Relaxed point defects in BiIrSe (P213)

Each is one defect in a periodic cell, named by the atoms that it adds and removes. Nearby atoms may have rearranged, and its site needn't be the most stable one. Unless it was free, the lattice is the bulk crystal's, which may come from another functional.

One Ir vacancy (Bi16Ir15Se16, charge -2, atomic moments summing to 0.9 μB), loosely relaxed in r2SCAN:
47
Lattice="6.3447 -6.3447 -6.3447 6.3447 6.3447 -6.3447 6.3447 -6.3447 6.3447" pbc="T T T"
Se 13.477 -0.829 -10.266
Ir 12.615 -3.102 -9.581
Se 10.279 -2.406 -8.773
Bi 13.494 -2.334 -7.164
Se 8.746 0.779 -7.123
Bi 7.154 4.124 -7.145
Ir 9.597 -3.26 -6.456
Ir 9.567 3.091 -6.462
Ir 12.775 -6.261 -6.254
Ir 6.426 0.079 -6.266
Se 11.921 -3.951 -5.581
Se 5.596 2.417 -5.595
Bi 10.34 -0.82 -5.529
Bi 8.69 -4.016 -4.021
Bi 15.031 -3.998 -4.002
Se 7.111 -0.788 -3.951
Bi 8.706 2.335 -4.015
Se 13.474 -7.12 -3.944
Ir 6.258 -3.086 -3.269
Ir 12.622 -3.086 -3.242
Ir 9.454 -6.44 -3.086
Ir 15.791 -6.444 -3.112
Ir 3.14 -0.089 -3.111
Ir 9.464 -0.082 -3.107
Se 10.29 -8.747 -2.426
Bi 5.55 -5.541 -2.374
Bi 11.885 -5.511 -2.35
Se 3.936 -2.404 -2.421
Se 10.284 -2.396 -2.427
Bi 5.545 0.809 -2.348
Bi 13.482 -8.728 -0.818
Se 8.741 -5.576 -0.78
Bi 7.161 -2.341 -0.828
Se 2.437 0.781 -0.839
Se 8.766 0.769 -0.772
Ir 9.578 -9.579 -0.101
Ir 9.594 -3.239 -0.1
Ir 6.416 -6.244 0.079
Se 11.849 -10.287 0.78
Bi 10.341 -7.168 0.8
Se 5.578 -3.945 0.77
Bi 3.974 -0.813 0.796
Bi 10.422 -0.822 0.822
Bi 8.696 -4.007 2.325
Se 7.097 -7.096 2.418
Ir 6.261 -3.113 3.074
Bi 5.547 -5.522 4.129

One Se vacancy (Bi16Ir16Se15, charge -2), loosely relaxed in r2SCAN:
47
Lattice="6.3447 -6.3447 -6.3447 6.3447 6.3447 -6.3447 6.3447 -6.3447 6.3447" pbc="T T T"
Ir 9.458 -0.1 -9.448
Se 10.281 -2.393 -8.757
Bi 7.176 -2.363 -7.162
Bi 13.508 -2.34 -7.188
Se 8.727 -5.565 -7.092
Se 8.751 0.751 -7.117
Ir 9.59 -3.288 -6.432
Ir 15.946 -3.275 -6.438
Ir 9.574 3.094 -6.444
Ir 6.396 -6.272 -6.27
Ir 12.762 -6.262 -6.263
Ir 6.415 0.082 -6.269
Se 5.6 -3.958 -5.569
Se 11.936 -3.957 -5.603
Bi 10.317 -7.157 -5.51
Bi 10.334 -0.869 -5.465
Se 7.14 -7.09 -3.964
Bi 15.07 -4.027 -4.014
Se 7.104 -0.766 -3.957
Se 13.459 -0.793 -3.961
Bi 8.686 2.376 -4.02
Se 13.441 -7.12 -3.93
Bi 8.983 -3.763 -3.708
Ir 6.288 -3.074 -3.275
Ir 12.657 -3.105 -3.339
Ir 6.271 3.278 -3.281
Ir 9.432 -6.441 -3.077
Ir 3.087 -0.099 -3.076
Ir 9.365 -0.038 -3.098
Se 10.307 -8.77 -2.393
Bi 5.548 -5.506 -2.37
Se 3.922 -2.409 -2.406
Bi 5.519 0.835 -2.353
Bi 11.821 0.778 -2.36
Bi 11.836 -5.474 -2.345
Bi 7.204 -2.336 -0.856
Bi 13.465 -2.344 -0.87
Se 8.732 -5.602 -0.77
Se 8.739 0.754 -0.782
Ir 9.567 -3.341 -0.061
Ir 6.405 -6.261 0.087
Se 11.912 -3.961 0.748
Se 5.572 -3.942 0.746
Bi 10.331 -7.189 0.823
Bi 10.322 -0.885 0.783
Bi 8.686 -4.013 2.375
Ir 6.26 -3.115 3.085

One interstitial Bi atom (Bi17Ir16Se16, charge +1), loosely relaxed in r2SCAN:
49
Lattice="6.3447 -6.3447 -6.3447 6.3447 6.3447 -6.3447 6.3447 -6.3447 6.3447" pbc="T T T"
Ir 9.478 -0.116 -9.456
Se 10.309 -2.371 -8.804
Bi 11.912 0.768 -8.726
Bi 13.583 -2.344 -7.217
Se 8.822 0.711 -7.11
Bi 7.185 3.978 -7.148
Ir 9.659 -3.285 -6.491
Ir 15.973 -3.314 -6.485
Ir 6.372 0.086 -6.353
Ir 9.602 3.003 -6.418
Ir 12.84 -6.266 -6.218
Ir 6.505 -6.248 -6.233
Bi 10.645 -0.864 -5.572
Se 11.994 -3.929 -5.543
Bi 7.952 -1.24 -4.456
Bi 8.749 -4.163 -4.06
Bi 15.056 -4.052 -4.054
Se 7.175 -7.16 -3.96
Se 13.529 -7.128 -3.971
Bi 8.726 2.268 -3.972
Se 5.556 -0.795 -3.794
Ir 6.234 -3.148 -3.251
Ir 12.663 -3.072 -3.265
Ir 6.311 3.272 -3.282
Ir 9.509 -6.508 -3.121
Ir 9.693 -0.063 -3.013
Se 10.347 -8.794 -2.471
Bi 11.92 -5.521 -2.431
Se 10.376 -2.427 -2.426
Se 3.84 -2.539 -2.328
Bi 5.34 1.162 -2.006
Bi 13.53 -8.722 -0.963
Se 8.712 -5.417 -0.962
Bi 7.201 -2.315 -0.869
Se 8.803 0.745 -0.803
Se 2.429 0.739 -0.748
Ir 9.643 -3.241 -0.135
Ir 6.569 -6.227 0.02
Bi 10.14 -7.138 0.552
Se 11.951 -10.31 0.724
Se 5.64 -3.956 0.712
Se 11.933 -3.986 0.743
Bi 4.058 -0.906 0.806
Bi 10.399 -0.829 0.79
Bi 8.748 -4.012 2.282
Se 7.185 -7.124 2.392
Ir 6.334 -3.087 2.986
Ir 9.4 -6.458 3.224
Bi 5.696 -5.47 4.013

One interstitial Bi atom (Bi17Ir16Se16, charge +3), loosely relaxed in r2SCAN:
49
Lattice="6.3447 -6.3447 -6.3447 6.3447 6.3447 -6.3447 6.3447 -6.3447 6.3447" pbc="T T T"
Se 13.37 -0.907 -10.279
Se 10.273 -2.391 -8.84
Bi 11.827 0.813 -8.704
Bi 13.42 -2.376 -7.207
Bi 7.239 3.972 -7.193
Se 8.746 0.76 -7.148
Ir 9.576 -3.267 -6.619
Ir 15.862 -3.253 -6.534
Ir 9.62 3.053 -6.478
Ir 6.383 -6.292 -6.342
Ir 12.72 -6.207 -6.275
Ir 6.418 0.099 -6.297
Se 11.833 -3.938 -5.6
Bi 10.283 -0.886 -5.554
Bi 16.64 -7.135 -5.512
Bi 8.031 -4.637 -4.941
Bi 15.021 -4.016 -4.072
Bi 8.66 2.342 -4.057
Se 13.436 -7.08 -3.982
Se 7.129 -0.795 -3.976
Ir 6.274 -3.084 -3.26
Ir 12.651 -3.051 -3.301
Ir 6.216 3.224 -3.313
Ir 9.404 -6.451 -3.135
Ir 15.751 -6.429 -3.112
Ir 9.44 -0.04 -3.133
Bi 9.052 -3.605 -2.681
Se 10.251 -8.721 -2.487
Se 3.95 -2.435 -2.477
Bi 11.891 -5.508 -2.394
Bi 5.528 0.795 -2.409
Se 10.821 -1.83 -2.123
Se 2.48 0.671 -1.042
Bi 13.488 -8.623 -0.945
Se 8.704 0.797 -0.822
Se 8.672 -5.681 -0.709
Bi 7.052 -2.296 -0.721
Ir 9.591 -3.249 -0.069
Ir 6.37 -6.288 0.072
Se 11.747 -10.246 0.628
Se 5.528 -3.994 0.741
Se 11.916 -3.956 0.731
Bi 10.38 -7.231 0.751
Bi 3.995 -0.864 0.772
Se 7.125 -7.112 2.336
Bi 8.684 -4.023 2.328
Ir 6.257 -3.024 2.988
Ir 9.456 -6.509 3.124
Bi 5.555 -5.404 3.921

One interstitial Bi atom (Bi17Ir16Se16, charge +5), loosely relaxed in r2SCAN:
49
Lattice="6.3447 -6.3447 -6.3447 6.3447 6.3447 -6.3447 6.3447 -6.3447 6.3447" pbc="T T T"
Se 13.4 -0.858 -10.253
Se 10.268 -2.352 -8.854
Bi 11.819 0.819 -8.697
Bi 13.435 -2.369 -7.209
Se 8.738 0.788 -7.172
Ir 9.619 -3.219 -6.654
Ir 15.888 -3.257 -6.539
Ir 9.609 3.07 -6.489
Ir 6.412 -6.233 -6.318
Ir 12.72 -6.187 -6.268
Ir 6.444 0.111 -6.298
Bi 16.649 -7.113 -5.559
Se 11.862 -3.929 -5.588
Bi 10.291 -0.839 -5.587
Bi 8.073 -4.595 -5.011
Bi 15.034 -4.009 -4.08
Bi 8.654 2.356 -4.072
Se 13.436 -7.079 -3.985
Se 7.143 -0.781 -3.971
Ir 6.316 -3.096 -3.251
Ir 12.646 -3.045 -3.322
Ir 6.209 3.239 -3.31
Ir 9.43 -6.442 -3.104
Ir 15.748 -6.426 -3.136
Ir 9.423 -0.033 -3.141
Se 10.248 -8.729 -2.491
Bi 8.877 -3.808 -2.523
Se 3.972 -2.443 -2.477
Bi 11.911 -5.493 -2.387
Bi 5.531 0.794 -2.4
Se 10.665 -1.979 -2.323
Se 2.467 0.621 -1.051
Bi 13.505 -8.603 -0.984
Bi 13.544 -2.357 -0.859
Se 8.699 0.814 -0.845
Bi 7.048 -2.277 -0.661
Se 8.671 -5.745 -0.605
Ir 9.603 -3.242 -0.02
Ir 6.372 -6.281 0.089
Se 11.78 -10.222 0.625
Se 5.503 -3.998 0.742
Se 11.908 -3.949 0.748
Bi 10.437 -7.257 0.782
Bi 4 -0.858 0.787
Se 7.127 -7.121 2.341
Bi 8.674 -4.031 2.344
Ir 6.245 -3.042 2.987
Ir 9.465 -6.524 3.122
Bi 5.541 -5.445 3.921

One interstitial Bi atom (Bi17Ir16Se16, charge +2, atomic moments summing to 0.9 μB), loosely relaxed in r2SCAN:
49
Lattice="6.3447 -6.3447 -6.3447 6.3447 6.3447 -6.3447 6.3447 -6.3447 6.3447" pbc="T T T"
Ir 9.473 -0.113 -9.454
Se 10.299 -2.371 -8.793
Bi 11.915 0.769 -8.738
Bi 13.592 -2.348 -7.213
Bi 7.197 3.968 -7.156
Se 8.814 0.72 -7.12
Ir 9.643 -3.27 -6.474
Ir 15.983 -3.333 -6.497
Ir 6.382 0.099 -6.36
Ir 9.612 2.999 -6.42
Ir 6.509 -6.264 -6.245
Ir 12.827 -6.265 -6.203
Bi 10.621 -0.838 -5.569
Se 11.987 -3.911 -5.543
Bi 7.927 -1.232 -4.451
Bi 15.057 -4.053 -4.06
Se 7.176 -7.165 -3.966
Se 13.53 -7.139 -3.968
Bi 8.744 -4.151 -4.039
Bi 8.728 2.271 -3.98
Se 5.491 -0.774 -3.796
Ir 6.224 -3.137 -3.252
Ir 12.67 -3.06 -3.275
Ir 6.304 3.28 -3.281
Ir 9.498 -6.506 -3.117
Ir 3.121 -0.13 -3.117
Ir 9.665 -0.071 -3.015
Se 10.351 -8.793 -2.477
Bi 11.921 -5.512 -2.437
Se 10.381 -2.421 -2.423
Se 3.847 -2.555 -2.331
Bi 5.381 1.169 -1.991
Bi 13.516 -8.717 -0.951
Se 8.698 -5.418 -0.945
Bi 7.198 -2.315 -0.86
Se 2.444 0.741 -0.752
Se 8.806 0.736 -0.796
Ir 9.648 -3.253 -0.142
Ir 6.561 -6.23 0.018
Bi 10.167 -7.161 0.487
Se 11.955 -10.328 0.732
Se 5.643 -3.955 0.726
Se 11.938 -3.972 0.744
Bi 4.054 -0.913 0.812
Bi 10.397 -0.839 0.795
Bi 8.761 -4.017 2.282
Se 7.203 -7.114 2.39
Ir 6.341 -3.095 2.996
Bi 5.679 -5.482 4.009

One interstitial Bi atom (Bi17Ir16Se16, charge +4, atomic moments summing to 0.8 μB), loosely relaxed in r2SCAN:
49
Lattice="6.3447 -6.3447 -6.3447 6.3447 6.3447 -6.3447 6.3447 -6.3447 6.3447" pbc="T T T"
Se 13.394 -0.877 -10.272
Se 10.281 -2.369 -8.852
Bi 11.824 0.814 -8.701
Bi 13.434 -2.369 -7.207
Se 8.738 0.78 -7.164
Bi 7.208 3.986 -7.206
Ir 9.607 -3.234 -6.641
Ir 15.88 -3.259 -6.537
Ir 9.613 3.068 -6.489
Ir 6.4 -6.262 -6.329
Ir 12.719 -6.192 -6.27
Ir 6.427 0.106 -6.301
Se 11.853 -3.929 -5.602
Bi 10.282 -0.856 -5.576
Bi 16.648 -7.118 -5.544
Bi 8.065 -4.604 -4.994
Bi 15.025 -4.014 -4.08
Bi 8.66 2.351 -4.069
Se 13.436 -7.081 -3.98
Se 7.136 -0.784 -3.974
Ir 12.648 -3.044 -3.322
Ir 6.221 3.235 -3.313
Ir 6.302 -3.085 -3.243
Ir 9.426 -6.449 -3.116
Ir 15.751 -6.427 -3.127
Ir 9.428 -0.033 -3.143
Bi 8.916 -3.762 -2.553
Se 10.247 -8.728 -2.489
Se 3.96 -2.441 -2.482
Bi 11.906 -5.492 -2.392
Bi 5.532 0.798 -2.406
Se 10.705 -1.939 -2.269
Se 2.479 0.652 -1.052
Bi 13.501 -8.61 -0.963
Se 8.701 0.806 -0.84
Bi 7.049 -2.28 -0.671
Se 8.669 -5.728 -0.631
Ir 9.605 -3.239 -0.029
Ir 6.369 -6.285 0.082
Se 11.771 -10.234 0.635
Se 5.512 -3.997 0.747
Se 11.918 -3.946 0.74
Bi 10.417 -7.256 0.772
Bi 3.996 -0.857 0.777
Se 7.127 -7.115 2.338
Bi 8.676 -4.021 2.343
Ir 6.245 -3.037 2.995
Ir 9.465 -6.515 3.122
Bi 5.545 -5.436 3.926

One interstitial Ir atom (Bi16Ir17Se16, charge +1), loosely relaxed in r2SCAN:
49
Lattice="6.3447 -6.3447 -6.3447 6.3447 6.3447 -6.3447 6.3447 -6.3447 6.3447" pbc="T T T"
Se 13.442 -0.813 -10.321
Se 10.275 -2.39 -8.752
Bi 11.855 0.746 -8.686
Bi 13.591 -2.363 -7.259
Se 8.649 0.905 -7.313
Se 15.111 -5.566 -7.11
Ir 9.587 3.09 -6.488
Ir 9.576 -3.312 -6.412
Ir 6.415 -6.24 -6.263
Ir 12.749 -6.252 -6.248
Se 11.965 -3.95 -5.64
Se 5.568 -3.946 -5.53
Ir 8.297 -0.651 -5.506
Bi 10.766 -1.08 -5.356
Bi 8.661 2.22 -4.087
Bi 8.648 -4.053 -3.989
Bi 15.052 -3.983 -4.046
Se 13.448 -7.108 -3.945
Se 7.112 -0.965 -3.544
Ir 12.602 -3.025 -3.349
Ir 6.255 3.226 -3.325
Ir 6.215 -3.177 -3.164
Ir 9.396 -6.468 -3.131
Ir 15.767 -6.434 -3.123
Ir 3.125 -0.088 -3.092
Ir 9.462 -0.158 -2.998
Se 10.26 -8.776 -2.456
Bi 11.768 -5.449 -2.518
Se 3.932 -2.41 -2.413
Se 10.269 -2.45 -2.387
Bi 5.49 0.865 -2.321
Bi 13.507 -2.297 -0.88
Bi 13.494 -8.771 -0.845
Se 8.754 -5.564 -0.802
Se 2.404 0.768 -0.778
Bi 7.116 -2.385 -0.743
Ir 9.639 -9.6 -0.12
Ir 12.606 -5.967 -0.111
Ir 9.566 -3.252 -0.101
Ir 6.534 -6.276 0.067
Se 11.836 -3.84 0.667
Bi 10.392 -7.143 0.797
Se 5.547 -3.997 0.787
Bi 3.982 -0.851 0.808
Bi 10.332 -0.823 0.811
Bi 8.696 -3.993 2.349
Se 7.217 -7.08 2.421
Ir 6.252 -3.079 3.069
Bi 5.545 -5.506 3.996

One interstitial Ir atom (Bi16Ir17Se16, charge +3), loosely relaxed in r2SCAN:
49
Lattice="6.3447 -6.3447 -6.3447 6.3447 6.3447 -6.3447 6.3447 -6.3447 6.3447" pbc="T T T"
Se 13.45 -0.787 -10.321
Se 10.273 -2.369 -8.761
Bi 11.869 0.798 -8.697
Bi 13.591 -2.336 -7.256
Se 8.648 0.822 -7.233
Se 15.103 -5.559 -7.118
Ir 9.565 -3.32 -6.454
Ir 9.588 3.017 -6.465
Ir 6.413 -6.246 -6.263
Ir 12.758 -6.255 -6.248
Se 11.967 -3.954 -5.65
Ir 8.412 -0.892 -5.56
Bi 10.905 -1.115 -5.24
Se 13.455 -7.114 -3.951
Bi 8.654 -4.06 -4.003
Bi 15.038 -3.971 -4.035
Bi 8.675 2.3 -4.029
Se 6.981 -0.8 -3.698
Ir 12.553 -2.977 -3.366
Ir 6.222 -3.107 -3.257
Ir 6.254 3.264 -3.312
Ir 9.421 -6.469 -3.111
Ir 15.752 -6.421 -3.091
Ir 3.114 -0.077 -3.053
Ir 9.39 -0.125 -3.038
Bi 11.813 -5.455 -2.476
Se 10.268 -8.765 -2.45
Se 3.93 -2.406 -2.41
Se 10.227 -2.442 -2.386
Bi 11.859 0.823 -2.354
Bi 5.441 0.939 -2.262
Bi 13.469 -8.855 -0.911
Bi 13.493 -2.333 -0.862
Se 8.787 -5.545 -0.811
Bi 7.139 -2.354 -0.811
Se 2.411 0.744 -0.753
Ir 9.624 -9.606 -0.12
Ir 9.578 -3.256 -0.109
Ir 12.63 -6.051 -0.006
Ir 6.576 -6.233 0.051
Se 5.577 -3.978 0.74
Se 11.838 -3.877 0.709
Se 11.88 -10.325 0.772
Bi 10.338 -7.151 0.837
Bi 3.996 -0.878 0.82
Bi 10.321 -0.82 0.817
Bi 8.699 -3.987 2.336
Se 7.24 -7.053 2.446
Ir 6.231 -3.096 3.023

One interstitial Ir atom (Bi16Ir17Se16, charge -1), loosely relaxed in r2SCAN:
49
Lattice="6.3447 -6.3447 -6.3447 6.3447 6.3447 -6.3447 6.3447 -6.3447 6.3447" pbc="T T T"
Ir 12.463 -0.123 -12.427
Se 13.422 -0.8 -10.239
Ir 12.632 -3.079 -9.589
Ir 9.378 -0.105 -9.36
Se 10.341 -2.398 -8.783
Bi 11.852 0.806 -8.639
Bi 13.529 -2.323 -7.157
Se 15.077 -5.566 -7.095
Bi 7.161 4.061 -7.13
Se 8.77 0.853 -7.045
Ir 7.401 -4.335 -6.573
Ir 15.929 -3.274 -6.422
Ir 9.835 -3.159 -6.443
Ir 12.79 -6.255 -6.241
Ir 6.402 0.186 -6.246
Se 11.996 -3.91 -5.541
Bi 10.381 -0.766 -5.45
Bi 10.398 -7.219 -5.445
Bi 8.647 -4.03 -4.103
Bi 15.018 -3.998 -3.96
Se 7.139 -0.82 -3.969
Bi 8.719 2.357 -3.969
Se 13.427 -7.074 -3.929
Ir 12.632 -9.396 -3.275
Ir 6.229 -3.103 -3.214
Ir 12.634 -3.036 -3.223
Ir 9.438 -6.435 -3.081
Ir 3.186 -0.132 -3.143
Ir 9.449 -0.061 -3.051
Se 10.318 -8.739 -2.377
Se 3.94 -2.409 -2.396
Se 10.282 -2.378 -2.385
Bi 5.618 0.802 -2.38
Bi 11.828 -5.432 -2.336
Bi 13.694 -8.316 -1.021
Se 2.873 0.768 -0.889
Se 8.746 -5.6 -0.785
Bi 7.15 -2.351 -0.821
Ir 9.528 -3.321 -0.095
Ir 3.252 -3.236 -0.07
Ir 6.439 -6.239 0.122
Bi 10.363 -7.191 0.777
Se 5.581 -3.947 0.783
Se 11.905 -3.926 0.781
Se 11.708 -10.45 0.949
Bi 10.14 -0.956 0.904
Bi 8.699 -4.038 2.343
Se 7.137 -7.087 2.453
Bi 5.544 -5.517 4.107

One interstitial Ir atom (Bi16Ir17Se16, charge -3), loosely relaxed in r2SCAN:
49
Lattice="6.3447 -6.3447 -6.3447 6.3447 6.3447 -6.3447 6.3447 -6.3447 6.3447" pbc="T T T"
Se 13.431 -0.813 -10.32
Se 10.278 -2.366 -8.744
Bi 11.843 0.763 -8.681
Se 8.629 0.905 -7.332
Bi 13.551 -2.348 -7.241
Se 15.105 -5.566 -7.023
Ir 9.535 -3.31 -6.502
Ir 6.414 -6.253 -6.278
Ir 12.753 -6.288 -6.263
Se 11.929 -4.019 -5.645
Se 5.595 -3.93 -5.577
Ir 8.434 -0.349 -5.349
Bi 10.815 -1.221 -5.247
Bi 15.035 -3.985 -4.05
Bi 8.645 2.155 -4.112
Se 13.451 -7.124 -3.975
Bi 8.663 -4.011 -4.037
Se 7.125 -0.922 -3.538
Ir 12.616 -3.066 -3.338
Ir 6.272 3.232 -3.31
Ir 9.381 -6.445 -3.178
Ir 6.229 -3.176 -3.202
Ir 15.77 -6.429 -3.132
Ir 3.13 -0.089 -3.09
Ir 9.467 -0.109 -2.835
Se 10.266 -8.755 -2.461
Bi 11.751 -5.459 -2.543
Se 3.929 -2.404 -2.429
Se 10.276 -2.42 -2.34
Bi 5.492 0.877 -2.309
Bi 13.475 -2.336 -0.871
Bi 13.477 -8.607 -0.839
Se 8.77 -5.572 -0.818
Bi 7.126 -2.413 -0.761
Se 2.373 0.744 -0.8
Ir 12.579 -6.132 -0.222
Ir 3.232 -3.232 -0.155
Ir 9.604 -9.586 -0.112
Ir 9.581 -3.277 -0.084
Ir 6.497 -6.237 0.035
Se 11.872 -3.948 0.71
Bi 10.396 -7.163 0.787
Se 5.516 -4.02 0.768
Bi 3.971 -0.854 0.784
Bi 10.344 -0.846 0.827
Se 7.236 -7.08 2.384
Bi 8.706 -3.999 2.356
Ir 6.27 -3.081 3.067
Bi 5.549 -5.494 3.991

One interstitial Ir atom (Bi16Ir17Se16, charge +2, atomic moments summing to 0.9 μB), loosely relaxed in r2SCAN:
49
Lattice="6.3447 -6.3447 -6.3447 6.3447 6.3447 -6.3447 6.3447 -6.3447 6.3447" pbc="T T T"
Se 13.449 -0.803 -10.318
Se 10.272 -2.38 -8.751
Bi 11.862 0.758 -8.689
Bi 13.592 -2.358 -7.258
Se 8.652 0.886 -7.303
Se 8.751 -5.575 -7.11
Se 15.11 -5.569 -7.119
Ir 9.587 3.066 -6.479
Ir 9.56 -3.294 -6.416
Ir 6.418 -6.242 -6.262
Ir 12.752 -6.249 -6.25
Se 11.963 -3.94 -5.638
Ir 8.321 -0.723 -5.551
Se 5.557 -3.967 -5.54
Bi 10.798 -1.066 -5.333
Bi 8.674 2.264 -4.056
Se 13.454 -7.109 -3.953
Bi 8.651 -4.059 -3.987
Bi 15.053 -3.982 -4.041
Se 7.073 -0.926 -3.589
Ir 12.602 -3.014 -3.345
Ir 6.256 3.24 -3.32
Ir 6.217 -3.161 -3.189
Ir 9.413 -6.477 -3.116
Ir 15.765 -6.432 -3.119
Ir 3.119 -0.086 -3.073
Ir 9.437 -0.153 -3.026
Bi 11.793 -5.448 -2.518
Se 10.267 -8.777 -2.448
Se 3.934 -2.412 -2.408
Se 10.262 -2.448 -2.389
Bi 5.471 0.892 -2.305
Bi 13.469 -8.802 -0.87
Bi 13.507 -2.31 -0.871
Se 8.771 -5.558 -0.797
Bi 7.126 -2.373 -0.764
Ir 9.634 -9.612 -0.118
Ir 12.586 -5.995 -0.074
Ir 9.568 -3.249 -0.103
Ir 6.554 -6.268 0.063
Se 11.835 -3.847 0.683
Bi 10.357 -7.157 0.819
Se 5.562 -3.992 0.766
Bi 3.988 -0.858 0.813
Bi 10.331 -0.822 0.811
Bi 8.699 -3.992 2.347
Se 7.221 -7.078 2.431
Ir 6.244 -3.086 3.047
Bi 5.535 -5.514 3.992

One interstitial Ir atom (Bi16Ir17Se16, charge +4, atomic moments summing to 0.9 μB), loosely relaxed in r2SCAN:
49
Lattice="6.3447 -6.3447 -6.3447 6.3447 6.3447 -6.3447 6.3447 -6.3447 6.3447" pbc="T T T"
Se 13.457 -0.787 -10.325
Se 10.276 -2.361 -8.76
Bi 11.878 0.787 -8.694
Bi 13.593 -2.338 -7.259
Se 8.663 0.809 -7.238
Se 8.754 -5.572 -7.094
Ir 9.592 3.017 -6.478
Ir 9.551 -3.26 -6.428
Ir 6.415 -6.238 -6.26
Ir 12.767 -6.255 -6.249
Se 11.963 -3.965 -5.653
Ir 8.446 -0.888 -5.536
Bi 10.955 -1.118 -5.235
Se 13.46 -7.119 -3.96
Bi 8.648 -4.061 -3.992
Bi 15.031 -3.973 -4.037
Bi 8.673 2.31 -4.042
Se 6.93 -0.822 -3.722
Ir 12.54 -2.975 -3.372
Ir 6.257 3.267 -3.311
Ir 6.211 -3.119 -3.249
Ir 9.425 -6.473 -3.118
Ir 15.747 -6.427 -3.088
Ir 9.377 -0.144 -3.075
Ir 3.117 -0.071 -3.044
Se 10.26 -8.771 -2.455
Bi 11.821 -5.467 -2.47
Se 3.928 -2.404 -2.413
Se 10.225 -2.448 -2.371
Bi 11.855 0.822 -2.346
Bi 5.446 0.942 -2.26
Bi 13.407 -8.814 -0.903
Bi 13.491 -2.332 -0.866
Se 8.795 -5.544 -0.816
Bi 7.143 -2.352 -0.812
Se 8.763 0.78 -0.799
Ir 9.626 -9.62 -0.127
Ir 9.583 -3.263 -0.107
Ir 12.652 -6.084 0.019
Ir 6.596 -6.225 0.053
Se 5.576 -3.971 0.737
Se 11.843 -3.886 0.712
Se 11.875 -10.324 0.784
Bi 10.32 -7.158 0.84
Bi 3.999 -0.866 0.807
Bi 10.323 -0.823 0.817
Bi 8.696 -3.985 2.341
Se 7.25 -7.047 2.46
Ir 6.218 -3.097 3.018

One interstitial Ir atom (Bi16Ir17Se16, charge -2, atomic moments summing to 0.9 μB), loosely relaxed in r2SCAN:
49
Lattice="6.3447 -6.3447 -6.3447 6.3447 6.3447 -6.3447 6.3447 -6.3447 6.3447" pbc="T T T"
Se 13.429 -0.821 -10.311
Se 10.275 -2.385 -8.752
Bi 11.844 0.761 -8.687
Se 8.607 0.92 -7.344
Bi 13.567 -2.357 -7.238
Se 15.108 -5.57 -7.043
Ir 9.566 -3.313 -6.474
Ir 9.574 3.111 -6.504
Ir 6.418 -6.253 -6.262
Ir 12.75 -6.279 -6.259
Se 11.941 -3.998 -5.642
Se 5.602 -3.931 -5.572
Bi 10.757 -1.155 -5.316
Ir 8.398 -0.288 -5.333
Bi 15.038 -3.994 -4.052
Bi 8.653 2.183 -4.099
Se 13.453 -7.129 -3.977
Bi 8.661 -4.029 -4.027
Se 7.113 -0.921 -3.525
Ir 12.606 -3.054 -3.348
Ir 6.262 3.229 -3.3
Ir 9.379 -6.46 -3.171
Ir 6.229 -3.172 -3.196
Ir 15.77 -6.442 -3.125
Ir 3.119 -0.092 -3.097
Ir 9.505 -0.128 -2.855
Bi 11.748 -5.463 -2.552
Se 10.281 -8.757 -2.451
Se 3.926 -2.41 -2.434
Se 10.284 -2.438 -2.363
Bi 5.481 0.87 -2.308
Bi 13.474 -2.332 -0.867
Bi 13.485 -8.609 -0.832
Se 8.763 -5.575 -0.82
Bi 7.134 -2.409 -0.754
Se 2.375 0.748 -0.797
Ir 12.561 -6.133 -0.225
Ir 9.618 -9.598 -0.111
Ir 9.593 -3.281 -0.094
Ir 6.507 -6.255 0.045
Se 11.881 -3.947 0.714
Bi 10.389 -7.17 0.787
Se 5.523 -4.013 0.771
Bi 3.971 -0.856 0.787
Bi 10.343 -0.849 0.824
Bi 8.703 -4.001 2.344
Se 7.215 -7.088 2.39
Ir 6.278 -3.08 3.072
Bi 5.569 -5.494 4.004

One interstitial Se atom (Bi16Ir16Se17, charge +2), loosely relaxed in r2SCAN:
49
Lattice="6.3447 -6.3447 -6.3447 6.3447 6.3447 -6.3447 6.3447 -6.3447 6.3447" pbc="T T T"
Ir 9.419 -0.119 -9.392
Se 10.332 -2.429 -8.793
Bi 13.48 -2.31 -7.204
Bi 7.197 3.994 -7.166
Se 8.789 0.813 -7.088
Ir 15.855 -3.264 -6.47
Ir 9.678 -3.26 -6.446
Ir 6.453 -6.276 -6.267
Ir 12.782 -6.243 -6.291
Ir 6.442 0.136 -6.275
Se 7.124 -3.947 -5.683
Se 11.939 -3.946 -5.598
Se 5.591 2.399 -5.583
Bi 10.362 -0.818 -5.499
Se 13.447 -7.098 -4.001
Bi 14.923 -4.024 -3.96
Se 7.153 -0.774 -3.971
Bi 8.721 2.355 -3.994
Se 7.142 -7.134 -3.928
Bi 8.978 -3.956 -3.77
Ir 6.313 -3.086 -3.296
Ir 6.276 3.26 -3.295
Ir 12.594 -3.041 -3.247
Ir 9.478 -6.469 -3.066
Ir 3.141 -0.138 -3.128
Ir 9.461 -0.065 -3.075
Se 10.317 -8.755 -2.407
Bi 11.879 -5.49 -2.351
Se 3.943 -2.428 -2.426
Bi 5.561 0.81 -2.394
Bi 5.541 -5.535 -2.315
Se 10.41 -2.242 -2.272
Bi 13.728 -8.374 -1.155
Se 2.547 0.699 -0.869
Bi 7.179 -2.342 -0.831
Se 8.726 0.757 -0.781
Se 8.76 -5.602 -0.749
Ir 3.287 -3.263 -0.092
Ir 9.61 -3.292 -0.101
Ir 6.431 -6.248 0.103
Se 5.584 -3.953 0.743
Bi 10.373 -7.208 0.78
Bi 4.03 -0.849 0.836
Bi 10.317 -0.905 0.854
Se 11.196 -10.675 1.131
Bi 8.72 -4.053 2.31
Se 7.126 -7.102 2.401
Ir 6.288 -3.088 3.005
Bi 5.549 -5.481 3.999
